Relaxed structures: P63mc CdSe(10-10) on F-43m ScPdSb(100)

4 cells of CdSe(10-10) on 6 of ScPdSb(100), with [1-210] along [01-1]; the film is strained by +3.4% and −4.8% in the plane and +0.4% along its normal. The learned potential PET-MAD placed the film on the substrate, for up to three pairs of terminations. DFT then relaxed up to 6 Å on each side of the interface, with the rest of the substrate held and the rest of the film rigid, and the same atoms of each slab alone.

The interface (48 Cd, 42 Pd, 42 Sb, 42 Sc and 48 Se atoms), relaxed in r2SCAN+rVV10:
222
Lattice="0 8.949 0 -13.4235 -4.4745 0 0 0 57.6" pbc="T T F"
Pd -6.708 -0.008 7.199
Pd -11.183 4.467 7.199
Pd -2.234 4.467 7.199
Sb -11.184 -2.105 8.31
Sb -11.186 2.095 8.314
Sb -2.236 2.095 8.314
Sb -6.71 2.369 8.31
Sb -6.711 6.57 8.314
Sb -2.235 6.844 8.31
Sc -13.352 0 8.47
Sc -9.02 0.001 8.467
Sc -4.403 0 8.47
Sc -0.071 0.001 8.467
Sc -8.877 4.474 8.47
Sc -4.545 4.475 8.467
Pd -8.949 -2.238 9.997
Pd -8.948 2.236 9.997
Pd -4.475 2.236 9.997
Pd 0.001 2.236 9.997
Pd -4.473 6.71 9.997
Pd 0 6.711 9.997
Sc -11.186 -2.233 11.533
Sc -11.185 2.235 11.533
Sc -6.711 2.242 11.533
Sc -2.236 2.235 11.533
Sc -6.711 6.709 11.533
Sc -2.237 6.716 11.533
Sb -8.948 -0.001 11.564
Sb -4.476 -0.001 11.565
Sb -8.951 4.473 11.565
Sb -4.474 4.473 11.564
Sb -0.002 4.473 11.565
Sb 0.001 8.948 11.564
Pd -11.186 0 13.12
Pd -6.712 0 13.12
Pd -2.237 0 13.12
Pd -11.186 4.474 13.12
Pd -6.712 4.474 13.12
Pd -2.237 4.474 13.12
Sb -11.186 -2.237 14.702
Sb -6.712 -2.237 14.702
Sc -8.949 0 14.702
Sc -4.475 0 14.702
Sc 0 0 14.702
Sb -11.186 2.237 14.702
Sb -6.712 2.237 14.702
Sb -2.237 2.237 14.702
Sc -8.949 4.474 14.702
Sc -4.475 4.474 14.702
Sc 0 4.475 14.702
Sb -2.237 6.712 14.702
Pd -8.949 -2.237 16.284
Pd -8.949 2.237 16.284
Pd -4.475 2.237 16.284
Pd 0 2.237 16.284
Pd -4.475 6.712 16.284
Pd 0 6.712 16.284
Sc -11.186 -2.237 17.866
Sc -6.712 -2.237 17.866
Sb -8.949 0 17.866
Sb -4.475 0 17.866
Sb 0 0 17.866
Sc -11.186 2.237 17.866
Sc -6.712 2.237 17.866
Sc -2.237 2.237 17.866
Sb -8.949 4.474 17.866
Sb -4.475 4.474 17.866
Sb 0 4.475 17.866
Sc -2.237 6.712 17.866
Pd -11.186 0 19.448
Pd -6.712 0 19.448
Pd -2.237 0 19.448
Pd -11.186 4.474 19.448
Pd -6.712 4.474 19.448
Pd -2.237 4.474 19.448
Sb -11.186 -2.237 21.029
Sb -6.712 -2.237 21.029
Sc -8.949 0 21.029
Sc -4.475 0 21.029
Sc 0 0 21.029
Sb -11.186 2.237 21.029
Sb -6.712 2.237 21.029
Sb -2.237 2.237 21.029
Sc -8.949 4.474 21.029
Sc -4.475 4.474 21.029
Sc 0 4.475 21.029
Sb -2.237 6.712 21.029
Pd -8.949 -2.237 22.611
Pd -8.949 2.237 22.611
Pd -4.475 2.237 22.611
Pd 0 2.237 22.611
Pd -4.475 6.712 22.611
Pd 0 6.712 22.611
Sb -4.49 0.007 24.143
Sb -4.493 4.476 24.142
Sc -11.193 -2.249 24.246
Sc -6.721 -2.228 24.192
Sb -13.398 -0.002 24.191
Sb -8.975 -0.004 24.21
Sc -11.186 2.224 24.235
Sc -6.732 2.244 24.197
Sc -2.225 2.248 24.175
Sb -13.399 4.472 24.197
Sb -8.979 4.471 24.207
Sc -2.234 6.726 24.176
Pd -6.733 0.017 25.727
Pd -2.235 0.011 25.686
Pd -6.742 4.481 25.72
Pd -2.234 4.502 25.678
Pd -11.188 -0.018 25.815
Pd -11.194 4.476 25.817
Sc -4.466 0.054 27.228
Sc -4.463 4.483 27.227
Sb -6.72 -2.236 27.315
Sb -2.366 2.267 27.266
Sb -2.283 6.728 27.31
Sb -11.268 2.226 27.401
Sb -6.644 2.266 27.353
Sc -0.107 4.604 27.427
Sc -0.131 8.833 27.45
Sb -11.148 -2.264 27.458
Sc -8.879 -0.177 27.489
Sc -8.903 4.557 27.499
Pd -0.102 2.237 28.72
Pd -9.004 2.084 28.785
Pd -4.537 6.768 28.836
Se -0.921 0.004 30.088
Cd -11.404 0.778 30.109
Cd -5.415 4.511 30.107
Se -8.129 4.6 30.14
Se -0.651 4.642 30.076
Se -7.923 0.114 30.204
Cd -5.2 0.144 30.172
Cd -11.721 -3.775 30.344
Cd -1.692 2.375 31.226
Se -4.366 2.389 31.356
Cd -1.665 6.733 31.388
Cd -8.588 -2.119 31.519
Se -4.304 6.756 31.457
Se -11.133 -1.55 31.591
Cd -8.564 2.38 31.621
Se -11.161 2.899 31.656
Se -1.146 2.433 33.884
Cd -5.005 2.453 33.914
Cd -11.941 -2.027 34.047
Se -7.736 -2.039 34.01
Cd -5.108 6.928 33.992
Se -1.123 6.906 33.983
Cd -11.939 2.44 34.103
Se -7.666 2.439 34.054
Se -11.115 0.214 35.201
Cd -8.482 0.208 35.221
Se -4.403 0.214 35.201
Cd -1.77 0.208 35.221
Se -11.115 4.689 35.201
Cd -8.482 4.683 35.221
Se -4.403 4.689 35.201
Cd -1.77 4.683 35.221
Cd -11.837 0.214 37.743
Cd -5.125 0.214 37.743
Cd -11.837 4.689 37.743
Cd -5.125 4.689 37.743
Se -7.757 0.209 37.762
Se -1.045 0.209 37.762
Se -7.757 4.684 37.762
Se -1.045 4.684 37.762
Se -11.115 -2.023 38.966
Cd -8.482 -2.029 38.986
Cd -8.482 2.446 38.986
Cd -1.77 2.446 38.986
Se -11.115 2.452 38.966
Se -4.403 2.452 38.966
Se -4.403 6.926 38.966
Cd -1.77 6.92 38.986
Cd -11.837 -2.023 41.508
Se -7.757 -2.028 41.527
Se -7.757 2.446 41.527
Se -1.045 2.446 41.527
Cd -11.837 2.451 41.508
Cd -5.125 2.451 41.508
Cd -5.125 6.926 41.508
Se -1.045 6.921 41.527
Se -11.115 0.214 42.731
Se -4.403 0.214 42.731
Se -11.115 4.689 42.731
Se -4.403 4.689 42.731
Cd -8.482 0.208 42.752
Cd -1.77 0.208 42.752
Cd -8.482 4.683 42.752
Cd -1.77 4.683 42.752
Cd -11.837 0.214 45.273
Se -7.757 0.209 45.292
Cd -5.125 0.214 45.273
Se -1.045 0.209 45.292
Cd -11.837 4.689 45.273
Se -7.757 4.684 45.292
Cd -5.125 4.689 45.273
Se -1.045 4.684 45.292
Se -11.162 -2.023 46.523
Cd -8.527 -2.029 46.452
Cd -8.527 2.445 46.452
Cd -1.816 2.445 46.452
Se -11.162 2.451 46.523
Se -4.45 2.451 46.523
Se -4.45 6.926 46.523
Cd -1.816 6.92 46.452
Se -7.794 -2.029 48.998
Se -7.794 2.445 48.998
Se -1.082 2.445 48.998
Se -1.082 6.92 48.998
Cd -11.817 -2.03 49.128
Cd -11.817 2.445 49.128
Cd -5.105 2.445 49.128
Cd -5.105 6.919 49.128
Cd -8.959 0.207 49.638
Cd -2.248 0.207 49.638
Cd -8.959 4.682 49.638
Cd -2.248 4.682 49.638
Se -11.342 0.209 50.456
Se -4.631 0.208 50.456
Se -11.342 4.683 50.456
Se -4.631 4.683 50.456

The strained slab of P63mc CdSe(10-10) alone (48 Cd and 48 Se atoms), relaxed in r2SCAN+rVV10:
96
Lattice="0 8.949 0 -13.4235 -4.4745 0 0 0 33.6" pbc="T T F"
Se -8 0.204 6.592
Se -1.287 0.205 6.593
Se -8 4.677 6.591
Se -1.288 4.678 6.592
Cd -12.328 0.205 7.409
Cd -5.616 0.204 7.41
Cd -12.327 4.679 7.409
Cd -5.616 4.679 7.41
Cd -8.473 -2.034 7.918
Cd -8.474 2.44 7.918
Cd -1.764 2.44 7.918
Cd -1.762 6.915 7.918
Se -11.161 -2.033 8.051
Se -11.161 2.442 8.051
Se -4.452 2.442 8.052
Se -4.449 6.916 8.051
Se -7.818 -2.034 10.524
Se -7.818 2.44 10.524
Se -1.106 2.44 10.524
Se -1.105 6.915 10.524
Cd -11.897 -2.031 10.595
Cd -11.896 2.444 10.595
Cd -5.185 2.444 10.595
Cd -5.185 6.918 10.595
Se -11.125 0.207 11.754
Cd -8.492 0.201 11.774
Se -4.414 0.207 11.754
Cd -1.781 0.201 11.774
Se -11.125 4.682 11.754
Cd -8.492 4.676 11.774
Se -4.414 4.682 11.754
Cd -1.781 4.676 11.774
Cd -11.848 0.207 14.296
Se -7.768 0.202 14.315
Cd -5.136 0.207 14.296
Se -1.056 0.202 14.315
Cd -11.848 4.681 14.296
Se -7.768 4.676 14.315
Cd -5.136 4.681 14.296
Se -1.056 4.676 14.315
Se -11.125 -2.03 15.519
Cd -8.492 -2.036 15.539
Se -11.125 2.445 15.519
Cd -8.492 2.438 15.539
Se -4.414 2.445 15.519
Cd -1.781 2.438 15.539
Se -4.414 6.919 15.519
Cd -1.781 6.913 15.539
Cd -11.848 -2.03 18.061
Se -7.768 -2.035 18.08
Cd -11.848 2.444 18.061
Se -7.768 2.439 18.08
Cd -5.136 2.444 18.061
Se -1.056 2.439 18.08
Cd -5.136 6.919 18.061
Se -1.056 6.914 18.08
Se -11.125 0.207 19.284
Cd -8.492 0.201 19.304
Se -4.414 0.207 19.284
Cd -1.781 0.201 19.304
Se -11.125 4.682 19.284
Cd -8.492 4.676 19.304
Se -4.414 4.682 19.284
Cd -1.781 4.676 19.304
Cd -11.848 0.207 21.826
Se -7.768 0.202 21.845
Cd -5.136 0.207 21.826
Se -1.056 0.202 21.845
Cd -11.848 4.681 21.826
Se -7.768 4.676 21.845
Cd -5.136 4.681 21.826
Se -1.056 4.676 21.845
Cd -8.538 -2.037 23.004
Cd -8.538 2.438 23.004
Cd -1.826 2.438 23.004
Cd -1.826 6.912 23.004
Se -11.172 -2.03 23.076
Se -11.172 2.444 23.076
Se -4.461 2.444 23.076
Se -4.461 6.919 23.076
Se -7.804 -2.037 25.551
Se -7.804 2.438 25.551
Se -1.093 2.438 25.551
Se -1.093 6.912 25.551
Cd -11.828 -2.037 25.681
Cd -11.828 2.438 25.681
Cd -5.116 2.438 25.681
Cd -5.116 6.912 25.681
Cd -8.97 0.2 26.19
Cd -2.258 0.2 26.19
Cd -8.97 4.675 26.19
Cd -2.258 4.675 26.19
Se -11.353 0.201 27.009
Se -4.642 0.201 27.009
Se -11.353 4.676 27.009
Se -4.642 4.676 27.009
